Relaxed structures: Pm-3n Nb3Au(110) on F-43m AlSb(110)

2 cells of Nb3Au(110) on 3 of AlSb(110), with [1-10] along [1-1-2]; the film is strained by +2.6% and +2.6% in the plane and −2.9% along its normal. The learned potential PET-MAD placed the film on the substrate, for up to three pairs of terminations. DFT then relaxed up to 6 Å on each side of the interface, with the rest of the substrate held and the rest of the film rigid, and the same atoms of each slab alone.

The interface (33 Al, 16 Au, 48 Nb and 33 Sb atoms), relaxed in r2SCAN+rVV10:
130
Lattice="4.3594 6.1652 0 -8.7189 6.1652 0 0 0 50.4" pbc="T T F"
Sb -2.184 1.735 6.963
Sb -6.543 7.9 6.963
Sb -2.184 7.9 6.963
Al -0.007 0.486 7.773
Al -4.366 6.652 7.773
Al -0.007 6.652 7.773
Al -2.177 3.056 9.291
Al -6.537 9.221 9.291
Al -2.177 9.221 9.291
Sb -4.357 4.606 9.43
Sb 0.002 4.606 9.43
Sb -4.357 10.772 9.43
Sb -2.178 1.57 11.544
Sb -6.538 7.736 11.544
Sb -2.178 7.736 11.544
Al -0.001 0.02 11.589
Al -4.36 6.186 11.589
Al -0.001 6.186 11.589
Al -2.18 3.083 13.746
Al 2.18 3.083 13.746
Sb -4.359 4.624 13.746
Sb 0 4.624 13.746
Al -2.18 9.248 13.746
Sb -4.359 10.789 13.746
Al 0 0 15.926
Sb -2.18 1.541 15.926
Al -4.359 6.165 15.926
Al 0 6.165 15.926
Sb -6.539 7.707 15.926
Sb -2.18 7.707 15.926
Al -2.18 3.083 18.106
Al 2.18 3.083 18.106
Sb -4.359 4.624 18.106
Sb 0 4.624 18.106
Al -2.18 9.248 18.106
Sb -4.359 10.789 18.106
Al 0 0 20.285
Sb -2.18 1.541 20.285
Al -4.359 6.165 20.285
Al 0 6.165 20.285
Sb -6.539 7.707 20.285
Sb -2.18 7.707 20.285
Al -2.18 3.083 22.465
Al 2.18 3.083 22.465
Sb -4.359 4.624 22.465
Sb 0 4.624 22.465
Al -2.18 9.248 22.465
Sb -4.359 10.789 22.465
Sb -6.506 7.592 24.526
Al -0.02 6.169 24.644
Sb -2.183 7.697 24.62
Sb 2.171 7.66 24.572
Al -4.366 12.306 24.671
Al -4.308 6.094 24.753
Al 2.167 3.242 26.395
Al -2.205 3.085 26.672
Al -2.111 9.315 26.714
Sb -0.044 4.64 26.827
Sb -4.344 10.797 26.883
Sb -4.314 4.693 27.092
Sb 2.26 7.413 28.687
Sb -6.806 8.132 28.69
Sb -1.531 8.24 29.13
Al 0.228 4.537 29.588
Al -4.724 11.307 29.579
Al -4.17 7.517 29.733
Nb -4.55 4.631 30.138
Nb -2.311 3.398 30.575
Nb -6.52 6.158 30.605
Nb -0.057 1.744 30.654
Nb -1.619 6.242 31.149
Nb -6.017 9.431 31.145
Nb 1.591 6.317 31.15
Nb -2.967 9.508 31.281
Au -4.335 7.03 32.211
Au -0.151 8.697 32.156
Au 0.016 4.024 32.256
Au -4.516 11.755 32.277
Nb -1.791 1.749 32.995
Nb -6.112 4.759 33.05
Nb -2.756 4.838 32.999
Nb -7.047 7.86 32.994
Nb -0.097 6.366 33.892
Nb -4.401 9.367 33.924
Nb 2.095 4.794 34.019
Nb -2.222 7.865 33.952
Nb -3.825 3.226 34.863
Nb -0.586 3.209 34.882
Nb -5.011 6.3 34.9
Nb -8.245 6.376 34.898
Au -2.239 5.551 35.753
Au 2.12 7.094 35.753
Au -6.599 8.633 35.753
Au -2.24 10.177 35.753
Nb 0.497 4.798 36.616
Nb -3.862 7.881 36.616
Nb -0.62 7.851 36.615
Nb -4.979 10.934 36.615
Nb -0.061 1.701 37.541
Nb -2.244 3.239 37.54
Nb -4.421 4.784 37.541
Nb -6.603 6.322 37.54
Nb -1.684 6.341 38.46
Nb 1.565 6.304 38.463
Nb -6.043 9.424 38.46
Nb -2.795 9.386 38.463
Au -0.065 4.004 39.321
Au -4.424 7.087 39.321
Au -0.052 8.637 39.321
Au -4.412 11.72 39.321
Nb -1.652 1.758 40.248
Nb -2.828 4.728 40.246
Nb -6.012 4.84 40.248
Nb -7.187 7.811 40.246
Nb 2.119 4.78 41.07
Nb -0.063 6.32 41.07
Nb -2.241 7.863 41.07
Nb -4.423 9.403 41.07
Nb -3.914 3.196 42.033
Nb -0.569 3.291 42.041
Nb -8.273 6.279 42.033
Nb -4.929 6.373 42.041
Au -2.274 5.496 42.872
Au 2.157 7.142 42.869
Au -6.634 8.578 42.872
Au -2.203 10.225 42.869
Nb 0.585 4.912 43.516
Nb -0.696 7.724 43.509
Nb -3.775 7.994 43.516
Nb -5.056 10.807 43.509

The strained slab of Pm-3n Nb3Au(110) alone (16 Au and 48 Nb atoms), relaxed in r2SCAN+rVV10:
64
Lattice="4.3594 6.1652 0 -8.7189 6.1652 0 0 0 25.92" pbc="T T F"
Nb -0.051 1.612 6.586
Nb -2.23 3.153 6.585
Nb -4.41 4.694 6.586
Nb -6.589 6.236 6.585
Nb -1.701 6.213 7.183
Nb 1.602 6.259 7.182
Nb -6.06 9.296 7.183
Nb -2.757 9.342 7.182
Au 0.033 4.043 7.872
Au -4.327 7.126 7.872
Au -0.133 8.43 7.874
Au -4.492 11.512 7.874
Nb -1.692 1.603 8.856
Nb -6.051 4.686 8.856
Nb -2.769 4.705 8.856
Nb -7.128 7.788 8.856
Nb 2.129 4.695 9.806
Nb -0.051 6.236 9.806
Nb -2.231 7.778 9.806
Nb -4.411 9.319 9.806
Nb -3.894 3.118 10.682
Nb -0.569 3.193 10.683
Nb -8.253 6.2 10.682
Nb -4.928 6.276 10.683
Au -2.231 5.465 11.602
Au 2.128 7.008 11.602
Au -6.59 8.548 11.602
Au -2.232 10.091 11.602
Nb 0.506 4.713 12.465
Nb -3.854 7.796 12.465
Nb -0.612 7.766 12.464
Nb -4.971 10.848 12.464
Nb -0.053 1.616 13.39
Nb -2.236 3.154 13.389
Nb -4.413 4.699 13.39
Nb -6.595 6.237 13.389
Nb 1.573 6.218 14.312
Nb -1.676 6.256 14.309
Nb -6.035 9.338 14.309
Nb -2.787 9.301 14.312
Au -0.057 3.918 15.17
Au -4.416 7.001 15.17
Au -0.044 8.552 15.171
Au -4.404 11.634 15.171
Nb -1.644 1.672 16.097
Nb -2.82 4.643 16.095
Nb -6.003 4.755 16.097
Nb -7.179 7.725 16.095
Nb 2.127 4.695 16.919
Nb -0.055 6.235 16.919
Nb -2.232 7.778 16.919
Nb -4.414 9.317 16.919
Nb -3.906 3.111 17.883
Nb -0.561 3.205 17.89
Nb -8.265 6.194 17.883
Nb -4.921 6.288 17.89
Au -2.266 5.41 18.721
Au 2.165 7.057 18.718
Au -6.626 8.493 18.721
Au -2.195 10.14 18.718
Nb 0.593 4.826 19.366
Nb -0.688 7.639 19.358
Nb -3.767 7.909 19.366
Nb -5.048 10.722 19.358

The interface (33 Al, 16 Au, 48 Nb and 33 Sb atoms), relaxed in r2SCAN+rVV10:
130
Lattice="4.3594 6.1652 0 -8.7189 6.1652 0 0 0 50.4" pbc="T T F"
Sb -2.184 1.735 6.653
Sb -6.543 7.9 6.653
Sb -2.184 7.9 6.653
Al -0.007 0.486 7.463
Al -4.366 6.652 7.463
Al -0.007 6.652 7.463
Al -2.177 3.056 8.981
Al -6.537 9.221 8.981
Al -2.177 9.221 8.981
Sb -4.357 4.606 9.12
Sb 0.002 4.606 9.12
Sb -4.357 10.772 9.12
Sb -2.178 1.57 11.234
Sb -6.538 7.736 11.234
Sb -2.178 7.736 11.234
Al -0.001 0.02 11.279
Al -4.36 6.186 11.279
Al -0.001 6.186 11.279
Al -2.18 3.083 13.436
Al 2.18 3.083 13.436
Sb -4.359 4.624 13.436
Sb 0 4.624 13.436
Al -2.18 9.248 13.436
Sb -4.359 10.789 13.436
Al 0 0 15.616
Sb -2.18 1.541 15.616
Al -4.359 6.165 15.616
Al 0 6.165 15.616
Sb -6.539 7.707 15.616
Sb -2.18 7.707 15.616
Al -2.18 3.083 17.796
Al 2.18 3.083 17.796
Sb -4.359 4.624 17.796
Sb 0 4.624 17.796
Al -2.18 9.248 17.796
Sb -4.359 10.789 17.796
Al 0 0 19.975
Sb -2.18 1.541 19.975
Al -4.359 6.165 19.975
Al 0 6.165 19.975
Sb -6.539 7.707 19.975
Sb -2.18 7.707 19.975
Al -2.18 3.083 22.155
Al 2.18 3.083 22.155
Sb -4.359 4.624 22.155
Sb 0 4.624 22.155
Al -2.18 9.248 22.155
Sb -4.359 10.789 22.155
Al 0.042 6.218 24.244
Al -4.389 6.173 24.303
Sb -2.191 7.658 24.256
Sb -2.153 1.565 24.399
Al -8.708 6.158 24.356
Sb -6.528 7.726 24.393
Sb 0.066 4.567 26.287
Sb -4.45 4.599 26.441
Al -2.213 9.18 26.408
Al -2.196 3.199 26.553
Sb -4.31 10.82 26.587
Al -6.491 9.201 26.667
Sb -2.205 7.374 28.395
Al 0.055 5.757 28.613
Al -4.557 5.306 29.022
Al -8.171 5.878 28.966
Sb -2.024 3.373 29.32
Sb -6.443 8.249 29.354
Au 2.275 6.538 29.815
Au -2.171 9.796 29.802
Nb 0.651 4.151 30.743
Nb -3.875 7.497 30.653
Nb -0.328 7.589 30.682
Nb -4.908 10.386 30.702
Nb 0.158 1.226 31.402
Nb -6.362 5.865 31.367
Nb -4.163 4.223 31.529
Nb -2.013 2.612 31.948
Nb -1.438 5.817 32.404
Nb -2.518 8.828 32.449
Nb -5.92 8.85 32.367
Nb 1.666 5.805 32.492
Au -4.207 6.582 33.314
Au -4.23 11.138 33.273
Au 0.191 3.463 33.449
Au 0.085 8.125 33.467
Nb -5.897 4.339 34.138
Nb -1.42 1.066 34.204
Nb -2.609 4.304 34.177
Nb -6.956 7.266 34.153
Nb 0.125 5.781 35.13
Nb -4.233 8.84 35.1
Nb 2.358 4.246 35.162
Nb -2.097 7.337 35.153
Nb -3.669 2.725 36.059
Nb -0.421 2.688 36.062
Nb -8.028 5.808 36.059
Nb -4.78 5.77 36.062
Au -2.045 5.017 36.924
Au 2.314 6.56 36.924
Au -6.404 8.1 36.924
Au -2.045 9.643 36.924
Nb 0.692 4.265 37.787
Nb -3.668 7.348 37.787
Nb -0.425 7.317 37.786
Nb -4.785 10.4 37.786
Nb 0.133 1.168 38.712
Nb -2.049 2.706 38.711
Nb -4.226 4.25 38.712
Nb -6.409 5.788 38.711
Nb -1.501 5.797 39.674
Nb 1.777 5.797 39.711
Nb -5.861 8.88 39.674
Nb -2.582 8.88 39.711
Au 0.113 3.449 40.445
Au -4.247 6.531 40.445
Au 0.137 8.1 40.424
Au -4.223 11.183 40.424
Nb -2.671 4.141 41.382
Nb -7.03 7.224 41.382
Nb -1.472 1.208 41.586
Nb -5.832 4.29 41.586
Nb 2.319 4.26 42.192
Nb 0.137 5.8 42.184
Nb -2.04 7.343 42.192
Nb -4.223 8.883 42.184
Nb -0.326 2.823 43.133
Nb -4.685 5.906 43.133
Nb 0.588 8.762 43.059
Nb -3.771 11.845 43.059
Au -2.089 4.954 43.861
Au -6.448 8.037 43.861

The strained slab of Pm-3n Nb3Au(110) alone (16 Au and 48 Nb atoms), relaxed in r2SCAN+rVV10:
64
Lattice="4.3594 6.1652 0 -8.7189 6.1652 0 0 0 26.88" pbc="T T F"
Au 2.31 6.446 6.505
Au -2.049 9.528 6.505
Nb -0.236 7.469 7.199
Nb -4.595 10.551 7.199
Nb 0.599 4.022 7.294
Nb -3.761 7.105 7.294
Nb 0.189 1.128 8.146
Nb -1.99 2.67 8.146
Nb -4.17 4.21 8.146
Nb -6.349 5.753 8.146
Nb -1.422 5.785 8.752
Nb -5.781 8.868 8.752
Nb 1.729 5.615 8.967
Nb -2.631 8.698 8.967
Au 0.195 3.449 9.936
Au -4.165 6.531 9.936
Au 0.137 7.987 9.894
Au -4.223 11.07 9.894
Nb -2.573 4.157 10.63
Nb -6.933 7.24 10.63
Nb -1.438 1.138 10.67
Nb -5.798 4.22 10.67
Nb 2.35 4.194 11.667
Nb 0.181 5.727 11.667
Nb -2.01 7.277 11.667
Nb -4.178 8.81 11.667
Nb -0.384 2.623 12.573
Nb -3.633 2.66 12.57
Nb -7.992 5.743 12.57
Nb -4.744 5.705 12.573
Au -2.008 4.952 13.435
Au 2.35 6.495 13.435
Au -6.368 8.035 13.435
Au -2.009 9.578 13.435
Nb 0.728 4.2 14.298
Nb -3.631 7.282 14.298
Nb -0.389 7.252 14.297
Nb -4.748 10.335 14.297
Nb 0.169 1.103 15.223
Nb -2.013 2.641 15.222
Nb -4.19 4.185 15.223
Nb -6.372 5.723 15.222
Nb -1.465 5.732 16.185
Nb 1.814 5.732 16.222
Nb -5.825 8.815 16.185
Nb -2.546 8.815 16.222
Au 0.173 8.035 16.935
Au -4.186 11.118 16.935
Au 0.149 3.384 16.956
Au -4.21 6.466 16.956
Nb -2.635 4.076 17.893
Nb -6.994 7.159 17.893
Nb -1.436 1.143 18.097
Nb -5.796 4.225 18.097
Nb 2.356 4.195 18.703
Nb 0.173 5.735 18.696
Nb -2.004 7.277 18.703
Nb -4.187 8.818 18.696
Nb -0.289 2.758 19.644
Nb -4.649 5.841 19.644
Nb 0.625 8.697 19.57
Nb -3.735 11.78 19.57
Au -2.053 4.889 20.373
Au -6.412 7.972 20.373

The interface (33 Al, 16 Au, 48 Nb and 33 Sb atoms), relaxed in r2SCAN+rVV10:
130
Lattice="4.3594 6.1652 0 -8.7189 6.1652 0 0 0 50.4" pbc="T T F"
Sb -2.184 1.735 7.154
Sb -6.543 7.9 7.154
Sb -2.184 7.9 7.154
Al -0.007 0.486 7.964
Al -4.366 6.652 7.964
Al -0.007 6.652 7.964
Al -2.177 3.056 9.481
Al -6.537 9.221 9.481
Al -2.177 9.221 9.481
Sb -4.357 4.606 9.62
Sb 0.002 4.606 9.62
Sb -4.357 10.772 9.62
Sb -2.178 1.57 11.734
Sb -6.538 7.736 11.734
Sb -2.178 7.736 11.734
Al -0.001 0.02 11.78
Al -4.36 6.186 11.78
Al -0.001 6.186 11.78
Al -2.18 3.083 13.937
Al 2.18 3.083 13.937
Sb -4.359 4.624 13.937
Sb 0 4.624 13.937
Al -2.18 9.248 13.937
Sb -4.359 10.789 13.937
Al 0 0 16.116
Sb -2.18 1.541 16.116
Al -4.359 6.165 16.116
Al 0 6.165 16.116
Sb -6.539 7.707 16.116
Sb -2.18 7.707 16.116
Al -2.18 3.083 18.296
Al 2.18 3.083 18.296
Sb -4.359 4.624 18.296
Sb 0 4.624 18.296
Al -2.18 9.248 18.296
Sb -4.359 10.789 18.296
Al 0 0 20.476
Sb -2.18 1.541 20.476
Al -4.359 6.165 20.476
Al 0 6.165 20.476
Sb -6.539 7.707 20.476
Sb -2.18 7.707 20.476
Al -2.18 3.083 22.656
Al 2.18 3.083 22.656
Sb -4.359 4.624 22.656
Sb 0 4.624 22.656
Al -2.18 9.248 22.656
Sb -4.359 10.789 22.656
Al -0.038 0.111 24.774
Al 0.054 6.144 24.796
Sb -6.456 7.657 24.836
Sb -2.136 7.692 24.776
Sb -2.219 1.596 24.888
Al -4.291 6.121 24.865
Al -2.118 9.569 26.647
Sb -0.053 4.329 26.734
Al -6.458 9.244 26.977
Sb -4.368 10.96 27.047
Sb -4.202 4.616 27.074
Al -2.266 2.635 27.437
Sb -3.016 8.092 28.598
Al -0.478 0.736 28.664
Al 0.771 5.944 28.651
Sb -6.601 7.854 29.376
Al -4.341 5.883 29.53
Sb -1.747 4.456 29.737
Nb -2.756 10.822 29.912
Nb 1.837 7.774 30.108
Nb 3.202 4.594 30.16
Nb -0.99 7.616 30.383
Au 0.148 0.869 31.176
Au -4.221 3.863 31.167
Au 0.511 5.263 31.2
Au -3.937 8.383 31.168
Nb -5.851 6.146 31.912
Nb 2.04 2.997 31.995
Nb -2.388 6.092 32.029
Nb -1.428 3.054 32.145
Nb -4.048 10.778 32.683
Nb 2.527 6.16 32.943
Nb 0.28 7.669 32.889
Nb -1.875 9.226 32.949
Nb 0.845 1.603 33.839
Nb -3.527 4.683 33.837
Nb -4.614 7.635 33.784
Nb -0.237 4.557 33.853
Au 2.531 3.815 34.682
Au -6.301 5.417 34.672
Au -1.87 6.901 34.712
Au -1.922 2.323 34.769
Nb 4.087 6.138 35.57
Nb 0.845 6.168 35.571
Nb -0.273 9.22 35.57
Nb -3.515 9.25 35.571
Nb 0.286 3.071 36.496
Nb -1.897 4.609 36.495
Nb -4.074 6.153 36.496
Nb -6.256 7.691 36.495
Nb 3.023 4.628 37.416
Nb -1.337 7.711 37.416
Nb 1.912 7.673 37.419
Nb -2.448 10.756 37.419
Au 0.288 0.755 38.281
Au -4.072 3.838 38.281
Au 0.287 5.381 38.281
Au -4.072 8.463 38.281
Nb -1.359 3.053 39.188
Nb 1.933 3.088 39.188
Nb -5.719 6.136 39.188
Nb -2.427 6.17 39.188
Nb 2.467 6.146 40.062
Nb 0.287 7.69 40.061
Nb -1.893 9.229 40.062
Nb -4.072 10.773 40.061
Nb 0.827 1.516 40.973
Nb -3.533 4.599 40.973
Nb -0.241 4.615 40.971
Nb -4.601 7.697 40.971
Au -1.935 2.235 41.947
Au -6.294 5.317 41.947
Au 2.514 3.89 41.952
Au -1.846 6.973 41.952
Nb 4.072 6.118 42.572
Nb 0.862 6.183 42.572
Nb -0.288 9.201 42.572
Nb -3.498 9.266 42.572
Nb 0.283 3.065 43.329
Nb -1.889 4.601 43.324
Nb -4.076 6.147 43.329
Nb -6.248 7.684 43.324

The strained slab of Pm-3n Nb3Au(110) alone (16 Au and 48 Nb atoms), relaxed in r2SCAN+rVV10:
64
Lattice="4.3594 6.1652 0 -8.7189 6.1652 0 0 0 25.92" pbc="T T F"
Nb 3.16 4.686 6.583
Nb 1.941 7.514 6.618
Nb -1.232 7.82 6.633
Nb -2.524 10.684 6.598
Au 0.395 0.825 7.182
Au -3.977 3.898 7.188
Au 0.284 5.29 7.187
Au -4.081 8.37 7.184
Nb 1.955 3.044 8.035
Nb -1.303 3.078 8.034
Nb -5.641 6.145 8.035
Nb -2.395 6.115 8.035
Nb 2.517 6.148 8.918
Nb 0.331 7.675 8.92
Nb -1.848 9.208 8.92
Nb -4.022 10.762 8.916
Nb 0.942 1.591 9.873
Nb -0.254 4.504 9.882
Nb -3.43 4.679 9.885
Nb -4.64 7.605 9.878
Au -1.873 2.25 10.744
Au 2.545 3.867 10.746
Au -6.234 5.325 10.746
Au -1.822 6.937 10.743
Nb 4.134 6.122 11.621
Nb 0.892 6.152 11.622
Nb -3.468 9.235 11.622
Nb -0.225 9.205 11.621
Nb 0.333 3.055 12.547
Nb -1.849 4.593 12.546
Nb -4.027 6.138 12.547
Nb -6.209 7.676 12.546
Nb 3.07 4.613 13.467
Nb -1.289 7.695 13.467
Nb 1.959 7.657 13.469
Nb -2.4 10.74 13.469
Au 0.335 0.74 14.331
Au -4.024 3.822 14.331
Au 0.334 5.365 14.331
Au -4.025 8.448 14.331
Nb -1.312 3.038 15.239
Nb 1.98 3.072 15.239
Nb -5.672 6.12 15.239
Nb -2.379 6.155 15.239
Nb 2.514 6.131 16.112
Nb 0.335 7.675 16.111
Nb -1.846 9.213 16.112
Nb -4.025 10.757 16.111
Nb 0.874 1.501 17.023
Nb -3.485 4.583 17.023
Nb -0.194 4.599 17.022
Nb -4.553 7.682 17.022
Au -1.887 2.219 17.997
Au 2.561 3.875 18.003
Au -6.247 5.302 17.997
Au -1.798 6.957 18.003
Nb 4.119 6.103 18.623
Nb 0.909 6.167 18.623
Nb -0.24 9.185 18.623
Nb -3.45 9.25 18.623
Nb 0.331 3.049 19.379
Nb -1.841 4.586 19.374
Nb -4.029 6.132 19.379
Nb -6.201 7.668 19.374
